Relaxed structures from a DFT study of Nb on Co's site at the basal ⟨a⟩ edge dislocation in Co (P63/mmc)

They can include metastable forms and reference structures, such as a clean host or a free molecule. Learned potentials proposed many of the starting structures, and made any amorphous part.

The defect in the dipole's cell (Co743Nb, net moment 1230 μB), relaxed in RPBE with the first 504 atoms held:
744
Lattice="39.1538 0 0 0.0682 24.4975 2.1788 0 0 8.7151" pbc="T T T"
Co 9.427 5.296 0.511
Co 12.111 5.293 0.528
Co 4.012 5.225 0.642
Co 6.728 5.303 0.561
Co 14.832 5.261 0.603
Co 19.924 0.987 0.742
Co 1.569 1.085 0.725
Co 17.309 1.12 0.718
Co 4.181 1.202 0.7
Co 14.694 1.227 0.691
Co 6.795 1.272 0.68
Co 9.428 1.291 0.673
Co 12.07 1.279 0.676
Co 25.227 4.828 0.71
Co 27.77 4.785 0.712
Co 30.311 4.782 0.713
Co 32.853 4.818 0.712
Co 22.678 4.904 0.705
Co 35.397 4.888 0.71
Co 20.113 5.01 0.694
Co 37.952 4.985 0.704
Co 1.378 5.101 0.686
Co 17.511 5.135 0.667
Co 27.724 0.73 0.791
Co 25.126 0.775 0.777
Co 22.529 0.862 0.76
Co 5.88 9.446 0.857
Co 10.704 9.447 0.927
Co 8.297 9.457 0.914
Co 13.114 9.45 0.887
Co 8.098 3.301 1.234
Co 10.758 3.294 1.22
Co 2.815 3.167 1.345
Co 16.056 3.208 1.316
Co 5.452 3.277 1.287
Co 13.414 3.287 1.257
Co 29.032 2.748 1.447
Co 23.881 2.838 1.432
Co 26.457 2.773 1.443
Co 31.605 2.765 1.446
Co 34.178 2.823 1.438
Co 21.295 2.939 1.408
Co 36.756 2.914 1.421
Co 0.197 3.033 1.391
Co 18.688 3.068 1.37
Co 26.546 6.84 1.409
Co 29.05 6.818 1.407
Co 31.555 6.834 1.409
Co 24.046 6.899 1.417
Co 34.058 6.886 1.416
Co 21.556 6.989 1.432
Co 36.555 6.968 1.428
Co 39.034 7.077 1.449
Co 24.162 10.996 1.392
Co 21.711 11.099 1.433
Co 21.816 15.221 1.413
Co 19.091 7.109 1.463
Co 2.326 7.209 1.496
Co 16.668 7.256 1.538
Co 19.27 11.233 1.478
Co 16.831 11.371 1.524
Co 19.377 15.364 1.459
Co 16.923 15.485 1.489
Co 7.018 15.61 1.521
Co 9.498 15.634 1.53
Co 11.977 15.621 1.527
Co 14.454 15.571 1.511
Co 4.726 7.351 1.606
Co 4.603 11.448 1.552
Co 7.053 11.51 1.598
Co 9.497 11.519 1.625
Co 11.937 11.513 1.614
Co 14.385 11.471 1.573
Co 7.105 7.394 1.748
Co 14.284 7.38 1.679
Co 9.499 7.357 1.81
Co 11.901 7.366 1.789
Co 8.084 5.301 2.708
Co 10.768 5.293 2.689
Co 13.466 5.29 2.739
Co 2.685 5.163 2.847
Co 16.184 5.202 2.819
Co 5.364 5.279 2.782
Co 24.104 8.946 2.848
Co 26.58 8.887 2.831
Co 24.179 13.047 2.793
Co 21.736 13.16 2.842
Co 21.909 17.282 2.842
Co 23.828 0.813 2.948
Co 21.228 0.921 2.93
Co 0.264 1.021 2.915
Co 2.875 1.147 2.892
Co 18.617 1.054 2.909
Co 5.487 1.244 2.867
Co 16.001 1.18 2.883
Co 8.109 1.286 2.854
Co 10.75 1.288 2.852
Co 13.384 1.26 2.861
Co 26.499 4.802 2.89
Co 29.041 4.779 2.891
Co 31.582 4.795 2.891
Co 34.124 4.849 2.89
Co 23.953 4.862 2.887
Co 36.673 4.933 2.886
Co 0.084 5.042 2.875
Co 21.398 4.954 2.88
Co 18.818 5.07 2.862
Co 21.639 9.041 2.872
Co 19.189 9.169 2.905
Co 2.234 9.27 2.934
Co 19.297 13.301 2.887
Co 16.854 13.429 2.932
Co 19.474 17.422 2.902
Co 17 17.535 2.927
Co 14.507 17.618 2.94
Co 6.996 17.656 2.944
Co 9.501 17.681 2.947
Co 12.005 17.668 2.946
Co 17.234 21.588 2.938
Co 4.356 21.657 2.92
Co 6.929 21.723 2.91
Co 12.077 21.736 2.91
Co 14.652 21.68 2.919
Co 9.502 21.751 2.907
Co 26.424 0.747 2.964
Co 16.754 9.315 2.956
Co 4.665 9.403 2.997
Co 14.325 9.43 3.032
Co 4.591 13.5 2.958
Co 14.402 13.522 2.971
Co 7.047 13.562 2.987
Co 9.499 13.581 2.998
Co 11.949 13.57 2.994
Co 22.46 21.324 3.022
Co 19.834 21.465 2.972
Co 9.501 9.449 3.107
Co 7.091 9.462 3.068
Co 11.908 9.45 3.091
Co 6.774 3.299 3.437
Co 9.428 3.297 3.399
Co 12.088 3.293 3.412
Co 1.503 3.099 3.549
Co 17.375 3.14 3.523
Co 4.133 3.23 3.496
Co 14.736 3.26 3.465
Co 25.169 2.801 3.617
Co 27.744 2.755 3.625
Co 30.319 2.752 3.626
Co 32.892 2.789 3.622
Co 22.59 2.884 3.6
Co 35.466 2.864 3.609
Co 19.995 3.001 3.57
Co 38.051 2.971 3.586
Co 27.798 6.824 3.586
Co 30.302 6.821 3.586
Co 22.799 6.94 3.602
Co 25.295 6.865 3.591
Co 32.807 6.855 3.591
Co 35.308 6.923 3.6
Co 20.319 7.046 3.622
Co 37.798 7.02 3.615
Co 1.109 7.141 3.646
Co 22.936 11.042 3.591
Co 25.389 10.961 3.555
Co 20.49 11.164 3.634
Co 23.031 15.149 3.56
Co 20.598 15.294 3.617
Co 15.861 19.616 3.647
Co 5.689 19.667 3.643
Co 8.231 19.712 3.642
Co 10.772 19.718 3.642
Co 13.314 19.685 3.644
Co 21.213 23.411 3.63
Co 18.601 23.545 3.607
Co 3.012 23.633 3.595
Co 5.606 23.722 3.579
Co 13.402 23.739 3.573
Co 15.998 23.662 3.589
Co 8.2 23.768 3.565
Co 10.802 23.773 3.561
Co 17.873 7.18 3.671
Co 3.531 7.281 3.721
Co 18.051 11.304 3.68
Co 3.38 11.396 3.708
Co 15.61 11.429 3.727
Co 18.152 15.428 3.654
Co 15.69 15.533 3.68
Co 5.779 15.585 3.692
Co 8.258 15.627 3.706
Co 10.738 15.632 3.709
Co 13.216 15.601 3.699
Co 23.664 19.266 3.73
Co 21.01 19.397 3.677
Co 18.421 19.517 3.656
Co 23.829 23.294 3.657
Co 15.473 7.331 3.782
Co 5.828 11.487 3.755
Co 8.277 11.519 3.794
Co 10.717 11.517 3.803
Co 13.16 11.499 3.775
Co 5.916 7.396 3.861
Co 13.095 7.382 3.925
Co 8.299 7.373 3.97
Co 10.701 7.354 3.988
Co 6.728 5.302 4.919
Co 9.427 5.296 4.868
Co 12.111 5.294 4.886
Co 14.694 1.227 5.049
Co 6.795 1.272 5.037
Co 9.428 1.291 5.031
Co 12.07 1.279 5.034
Co 1.378 5.101 5.043
Co 17.511 5.135 5.024
Co 4.011 5.226 4.999
Co 14.831 5.261 4.96
Co 25.342 8.911 5.017
Co 27.82 8.871 5.004
Co 22.87 8.989 5.038
Co 22.956 13.097 4.997
Co 20.517 13.23 5.044
Co 23.109 17.205 4.966
Co 27.724 0.73 5.149
Co 25.126 0.775 5.135
Co 22.529 0.862 5.118
Co 19.924 0.987 5.099
Co 1.569 1.085 5.083
Co 17.309 1.12 5.075
Co 4.181 1.202 5.058
Co 25.227 4.828 5.067
Co 27.77 4.785 5.07
Co 30.311 4.782 5.07
Co 32.853 4.818 5.07
Co 22.678 4.904 5.063
Co 35.397 4.888 5.068
Co 20.113 5.01 5.052
Co 37.952 4.985 5.061
Co 20.412 9.102 5.065
Co 1.014 9.201 5.09
Co 17.97 9.241 5.106
Co 3.45 9.34 5.14
Co 18.077 13.368 5.088
Co 15.628 13.481 5.131
Co 20.697 17.355 5.057
Co 18.241 17.482 5.096
Co 5.744 17.63 5.119
Co 13.257 17.647 5.123
Co 15.755 17.58 5.113
Co 8.248 17.673 5.125
Co 10.753 17.679 5.126
Co 18.531 21.53 5.132
Co 15.941 21.639 5.106
Co 5.642 21.695 5.093
Co 8.215 21.742 5.087
Co 10.789 21.749 5.087
Co 13.364 21.713 5.092
Co 5.88 9.446 5.214
Co 15.539 9.382 5.171
Co 13.114 9.45 5.245
Co 5.819 13.536 5.153
Co 8.274 13.576 5.174
Co 10.724 13.579 5.176
Co 13.175 13.552 5.164
Co 23.78 21.263 5.231
Co 21.144 21.395 5.174
Co 10.704 9.447 5.285
Co 8.297 9.457 5.272
Co 5.452 3.278 5.645
Co 8.099 3.301 5.591
Co 10.759 3.294 5.577
Co 13.414 3.287 5.615
Co 0.197 3.033 5.748
Co 18.688 3.068 5.727
Co 2.815 3.167 5.703
Co 16.056 3.208 5.674
Co 24.162 10.996 5.749
Co 6.902 23.75 5.75
Co 9.5 23.775 5.739
Co 12.103 23.761 5.744
Co 29.031 2.748 5.805
Co 23.881 2.838 5.789
Co 26.457 2.773 5.801
Co 31.605 2.765 5.803
Co 34.178 2.823 5.795
Co 21.295 2.939 5.766
Co 36.756 2.914 5.778
Co 26.546 6.84 5.767
Co 29.05 6.818 5.765
Co 31.555 6.834 5.767
Co 24.046 6.899 5.774
Co 34.058 6.886 5.774
Co 21.556 6.989 5.789
Co 36.555 6.968 5.786
Co 19.091 7.109 5.82
Co 39.034 7.077 5.806
Co 21.711 11.099 5.791
Co 19.27 11.233 5.835
Co 21.816 15.221 5.771
Co 19.377 15.364 5.816
Co 16.923 15.485 5.847
Co 19.71 19.459 5.843
Co 17.138 19.57 5.829
Co 6.96 19.694 5.821
Co 9.501 19.72 5.82
Co 12.043 19.706 5.822
Co 14.587 19.655 5.824
Co 22.522 23.348 5.822
Co 25.137 23.254 5.847
Co 19.906 23.478 5.797
Co 17.298 23.608 5.777
Co 4.309 23.683 5.766
Co 14.7 23.706 5.76
Co 2.326 7.209 5.854
Co 16.668 7.256 5.895
Co 4.603 11.448 5.91
Co 16.831 11.371 5.882
Co 14.385 11.471 5.93
Co 7.018 15.61 5.879
Co 9.498 15.634 5.888
Co 11.977 15.621 5.884
Co 14.454 15.571 5.869
Co 22.325 19.331 5.877
Co 4.726 7.352 5.964
Co 14.284 7.38 6.036
Co 7.053 11.51 5.956
Co 9.497 11.519 5.982
Co 11.937 11.513 5.972
Co 7.105 7.393 6.106
Co 11.901 7.366 6.147
Co 9.498 7.357 6.167
Co 10.768 5.293 7.047
Co 5.364 5.28 7.14
Co 8.084 5.301 7.065
Co 13.467 5.29 7.097
Co 2.875 1.147 7.249
Co 5.487 1.244 7.225
Co 16.001 1.18 7.24
Co 8.109 1.286 7.211
Co 10.75 1.288 7.21
Co 13.385 1.26 7.218
Co 26.499 4.802 7.247
Co 29.041 4.779 7.249
Co 31.582 4.795 7.249
Co 34.124 4.849 7.248
Co 23.953 4.862 7.244
Co 36.673 4.933 7.244
Co 0.084 5.042 7.233
Co 21.398 4.954 7.237
Co 18.818 5.07 7.22
Co 2.685 5.163 7.205
Co 16.184 5.202 7.176
Co 24.104 8.946 7.205
Co 26.58 8.887 7.188
Co 21.639 9.041 7.229
Co 24.179 13.047 7.151
Co 21.736 13.16 7.199
Co 19.297 13.3 7.245
Co 21.909 17.282 7.2
Co 26.424 0.747 7.322
Co 23.828 0.813 7.305
Co 21.228 0.921 7.288
Co 0.264 1.021 7.273
Co 18.617 1.054 7.266
Co 19.189 9.169 7.262
Co 2.234 9.27 7.291
Co 16.754 9.314 7.314
Co 16.854 13.429 7.289
Co 4.591 13.5 7.315
Co 14.402 13.522 7.328
Co 7.047 13.562 7.345
Co 19.474 17.422 7.259
Co 17.001 17.535 7.285
Co 14.507 17.618 7.297
Co 6.996 17.656 7.302
Co 9.501 17.681 7.305
Co 12.005 17.668 7.304
Co 19.834 21.465 7.33
Co 17.234 21.588 7.296
Co 4.356 21.658 7.278
Co 6.929 21.723 7.268
Co 12.077 21.736 7.267
Co 14.652 21.68 7.276
Co 9.502 21.751 7.265
Co 4.665 9.403 7.354
Co 14.325 9.43 7.389
Co 7.091 9.461 7.426
Co 11.908 9.45 7.449
Co 9.499 13.581 7.356
Co 11.949 13.57 7.351
Co 22.461 21.324 7.38
Co 9.501 9.449 7.464
Co 6.773 3.299 7.794
Co 9.428 3.296 7.756
Co 12.088 3.293 7.769
Co 14.736 3.26 7.823
Co 19.995 3.001 7.927
Co 38.051 2.971 7.944
Co 1.503 3.099 7.906
Co 17.375 3.14 7.881
Co 4.133 3.23 7.853
Co 27.798 6.824 7.944
Co 30.302 6.821 7.944
Co 25.295 6.865 7.948
Co 32.807 6.855 7.948
Co 22.936 11.042 7.948
Co 25.389 10.961 7.912
Co 23.031 15.149 7.917
Co 5.605 23.722 7.937
Co 13.402 23.739 7.93
Co 15.998 23.662 7.947
Co 8.2 23.768 7.922
Co 10.802 23.773 7.919
Co 25.169 2.801 7.975
Co 27.744 2.755 7.982
Co 30.319 2.752 7.983
Co 32.892 2.789 7.979
Co 22.59 2.884 7.958
Co 35.466 2.864 7.967
Co 22.799 6.94 7.959
Co 35.308 6.923 7.958
Co 20.319 7.046 7.98
Co 37.798 7.02 7.973
Co 1.109 7.141 8.003
Co 17.873 7.18 8.028
Co 20.49 11.164 7.992
Co 18.051 11.304 8.037
Co 20.598 15.294 7.975
Co 18.152 15.428 8.011
Co 15.69 15.532 8.037
Co 5.779 15.585 8.049
Co 21.01 19.397 8.035
Co 18.421 19.517 8.013
Co 15.861 19.616 8.005
Co 5.689 19.667 8
Co 8.231 19.712 7.999
Co 10.772 19.718 8
Co 13.314 19.685 8.001
Co 23.829 23.294 8.014
Co 21.214 23.411 7.987
Co 18.601 23.545 7.965
Co 3.012 23.633 7.953
Co 3.531 7.281 8.078
Co 15.473 7.33 8.139
Co 3.38 11.396 8.066
Co 15.61 11.429 8.085
Co 5.828 11.487 8.112
Co 13.16 11.5 8.132
Co 8.258 15.627 8.063
Co 10.738 15.632 8.067
Co 13.216 15.601 8.056
Co 23.664 19.265 8.088
Co 5.916 7.397 8.218
Co 8.276 11.519 8.152
Co 10.717 11.517 8.16
Co 8.298 7.372 8.327
Co 10.701 7.354 8.346
Co 13.095 7.382 8.282
Co 23.109 17.205 9.323
Co 25.342 8.911 9.374
Co 27.82 8.871 9.362
Co 22.87 8.989 9.395
Co 20.412 9.102 9.423
Co 1.014 9.201 9.448
Co 22.956 13.097 9.354
Co 20.517 13.23 9.401
Co 18.077 13.368 9.446
Co 20.697 17.355 9.415
Co 5.642 21.695 9.45
Co 8.215 21.742 9.444
Co 10.789 21.749 9.444
Co 13.364 21.713 9.449
Co 17.97 9.241 9.464
Co 3.45 9.34 9.498
Co 15.539 9.382 9.529
Co 5.819 13.536 9.511
Co 15.628 13.481 9.489
Co 8.274 13.576 9.531
Co 10.724 13.579 9.534
Co 13.175 13.551 9.521
Co 18.241 17.482 9.453
Co 5.744 17.63 9.477
Co 13.257 17.647 9.48
Co 15.755 17.58 9.471
Co 8.248 17.673 9.482
Co 10.753 17.679 9.484
Co 21.144 21.395 9.532
Co 18.531 21.53 9.49
Co 15.941 21.639 9.463
Co 23.78 21.263 9.588
Co 17.298 23.608 10.134
Co 4.309 23.683 10.124
Co 6.902 23.75 10.108
Co 14.7 23.706 10.117
Co 9.5 23.776 10.097
Co 12.103 23.761 10.102
Co 22.325 19.33 10.234
Co 19.71 19.459 10.2
Co 17.138 19.57 10.187
Co 6.96 19.694 10.178
Co 9.501 19.72 10.178
Co 12.043 19.706 10.179
Co 14.587 19.655 10.181
Co 22.522 23.348 10.18
Co 25.137 23.254 10.204
Co 19.906 23.478 10.154
Co 38.118 0.959 0.745
Co 30.325 0.731 0.793
Co 32.923 0.764 0.779
Co 35.518 0.845 0.763
Co 24.245 15.088 1.342
Co 26.615 10.936 1.365
Co 29.065 10.918 1.356
Co 31.516 10.922 1.361
Co 33.972 10.975 1.385
Co 36.427 11.067 1.424
Co 36.324 15.2 1.414
Co 38.873 11.198 1.464
Co 2.16 11.332 1.507
Co 38.776 15.327 1.451
Co 2.076 15.453 1.482
Co 4.543 15.549 1.504
Co 29.029 17.147 2.544
Co 26.656 17.124 2.583
Co 31.386 17.103 2.583
Co 26.626 12.989 2.748
Co 29.064 12.977 2.729
Co 31.505 12.971 2.742
Co 24.289 17.137 2.714
Nb 33.857 17.179 2.699
Co 29.058 8.864 2.823
Co 31.538 8.878 2.83
Co 34.017 8.928 2.845
Co 33.965 13.033 2.786
Co 36.418 13.119 2.83
Co 36.323 17.247 2.845
Co 36.817 0.9 2.934
Co 36.489 9.015 2.867
Co 38.946 9.133 2.893
Co 38.855 13.26 2.876
Co 2.142 13.394 2.917
Co 38.719 17.39 2.895
Co 2.017 17.506 2.922
Co 4.499 17.596 2.935
Co 1.778 21.559 2.94
Co 29.024 0.724 2.972
Co 31.625 0.742 2.965
Co 34.22 0.799 2.951
Co 35.725 21.327 3.009
Co 38.338 21.44 2.972
Co 25.1 21.222 3.081
Co 27.752 21.205 3.126
Co 30.416 21.198 3.127
Co 33.063 21.227 3.086
Co 27.864 15.047 3.437
Co 30.268 15.039 3.433
Co 27.84 10.921 3.538
Co 30.289 10.916 3.537
Co 32.744 10.947 3.55
Co 32.674 14.991 3.495
Co 25.455 15.052 3.484
Co 35.201 11.017 3.583
Co 37.653 11.129 3.625
Co 35.15 15.08 3.57
Co 37.573 15.254 3.609
Co 0.856 15.392 3.648
Co 3.147 19.591 3.647
Co 36.963 23.393 3.637
Co 0.414 23.514 3.615
Co 0.941 11.263 3.665
Co 3.311 15.504 3.673
Co 37.166 19.38 3.677
Co 0.593 19.49 3.657
Co 26.447 23.228 3.675
Co 29.085 23.208 3.681
Co 31.721 23.224 3.676
Co 34.349 23.285 3.658
Co 26.391 19.206 3.812
Co 29.081 19.204 3.841
Co 31.796 19.179 3.8
Co 34.546 19.347 3.761
Co 27.858 17.139 4.735
Co 30.254 17.131 4.735
Co 25.48 17.111 4.817
Co 25.403 13.01 4.948
Co 27.848 12.981 4.914
Co 30.287 12.973 4.911
Co 32.623 17.062 4.881
Co 30.297 8.865 5.004
Co 32.778 8.899 5.015
Co 35.255 8.967 5.034
Co 32.736 12.983 4.952
Co 35.188 13.058 4.997
Co 37.631 13.193 5.033
Co 35.073 17.199 5.002
Co 37.482 17.325 5.043
Co 30.325 0.727 5.148
Co 32.923 0.766 5.137
Co 35.517 0.843 5.122
Co 38.116 0.957 5.104
Co 37.72 9.069 5.058
Co 0.918 13.33 5.077
Co 3.365 13.451 5.117
Co 0.776 17.451 5.092
Co 3.252 17.555 5.109
Co 0.48 21.5 5.135
Co 3.068 21.612 5.108
Co 37.024 21.375 5.172
Co 26.422 21.208 5.286
Co 29.08 21.203 5.308
Co 31.742 21.193 5.284
Co 34.384 21.274 5.252
Co 26.663 15.045 5.635
Co 29.069 15.047 5.608
Co 31.472 15.022 5.64
Co 26.614 10.936 5.723
Co 29.063 10.916 5.715
Co 31.514 10.924 5.72
Co 33.973 10.97 5.743
Co 24.244 15.087 5.7
Co 33.91 15.07 5.674
Co 36.43 11.065 5.781
Co 38.875 11.197 5.824
Co 36.346 15.193 5.756
Co 38.781 15.329 5.81
Co 2.079 15.453 5.841
Co 38.453 19.431 5.845
Co 1.87 19.542 5.83
Co 4.418 19.633 5.823
Co 33.029 23.247 5.846
Co 35.656 23.333 5.826
Co 38.266 23.449 5.805
Co 1.715 23.575 5.783
Co 2.161 11.332 5.865
Co 4.543 15.549 5.862
Co 33.15 19.199 5.937
Co 35.848 19.321 5.887
Co 27.765 23.214 5.858
Co 30.406 23.21 5.855
Co 25.024 19.218 5.95
Co 27.737 19.206 6.013
Co 30.421 19.2 6.003
Co 26.669 17.124 6.94
Co 29.062 17.143 6.903
Co 31.453 17.115 6.959
Co 26.628 12.99 7.106
Co 29.068 12.979 7.088
Co 31.508 12.974 7.107
Co 33.96 13.023 7.147
Co 24.295 17.137 7.071
Co 33.856 17.107 7.058
Co 29.058 8.864 7.181
Co 31.538 8.878 7.188
Co 34.017 8.926 7.203
Co 36.489 9.015 7.224
Co 36.413 13.123 7.188
Co 38.851 13.265 7.235
Co 36.273 17.252 7.165
Co 29.023 0.728 7.329
Co 31.624 0.742 7.322
Co 34.22 0.8 7.307
Co 36.818 0.9 7.291
Co 38.946 9.133 7.251
Co 2.14 13.395 7.275
Co 38.696 17.39 7.251
Co 2.009 17.506 7.279
Co 4.497 17.596 7.293
Co 38.329 21.432 7.332
Co 1.775 21.558 7.299
Co 25.099 21.223 7.438
Co 33.059 21.209 7.442
Co 35.708 21.306 7.385
Co 27.748 21.207 7.482
Co 30.4 21.208 7.473
Co 27.869 15.049 7.793
Co 30.276 15.042 7.8
Co 32.691 15.041 7.826
Co 25.457 15.053 7.842
Co 27.84 10.923 7.896
Co 30.289 10.918 7.896
Co 32.745 10.943 7.906
Co 35.2 11.017 7.937
Co 35.126 15.109 7.886
Co 37.652 11.131 7.983
Co 0.94 11.265 8.022
Co 37.555 15.26 7.97
Co 0.849 15.395 8.005
Co 3.308 15.505 8.03
Co 37.146 19.366 8.043
Co 0.586 19.486 8.014
Co 3.145 19.591 8.005
Co 26.447 23.229 8.033
Co 29.084 23.212 8.039
Co 31.722 23.225 8.029
Co 34.341 23.278 8.013
Co 36.958 23.385 7.994
Co 0.412 23.511 7.972
Co 34.487 19.245 8.079
Co 26.384 19.206 8.166
Co 29.068 19.208 8.198
Co 31.736 19.214 8.153
Co 27.86 17.141 9.086
Co 30.26 17.138 9.096
Co 32.641 17.129 9.116
Co 25.482 17.111 9.174
Co 35.083 17.161 9.238
Co 25.404 13.011 9.306
Co 27.849 12.983 9.271
Co 30.288 12.983 9.273
Co 32.729 12.984 9.299
Co 35.195 13.058 9.342
Co 30.297 8.865 9.362
Co 32.778 8.898 9.373
Co 35.254 8.968 9.391
Co 37.72 9.07 9.415
Co 37.631 13.201 9.392
Co 0.918 13.331 9.433
Co 37.48 17.322 9.405
Co 0.774 17.45 9.445
Co 3.365 13.452 9.474
Co 3.251 17.554 9.465
Co 37.022 21.363 9.534
Co 0.478 21.498 9.492
Co 3.067 21.612 9.465
Co 26.421 21.208 9.643
Co 31.711 21.235 9.635
Co 34.398 21.262 9.582
Co 29.075 21.208 9.667
Co 26.669 15.046 9.991
Co 29.079 15.05 9.967
Co 33.908 15.022 10.009
Co 31.506 15.055 9.99
Co 1.713 23.575 10.14
Co 35.809 19.29 10.244
Co 38.448 19.428 10.202
Co 1.868 19.541 10.186
Co 4.418 19.633 10.181
Co 27.762 23.216 10.216
Co 30.397 23.221 10.221
Co 33.037 23.248 10.203
Co 35.654 23.337 10.179
Co 38.262 23.447 10.16
Co 25.026 19.217 10.31
Co 33.078 19.311 10.252
Co 27.729 19.208 10.369
Co 30.411 19.21 10.369
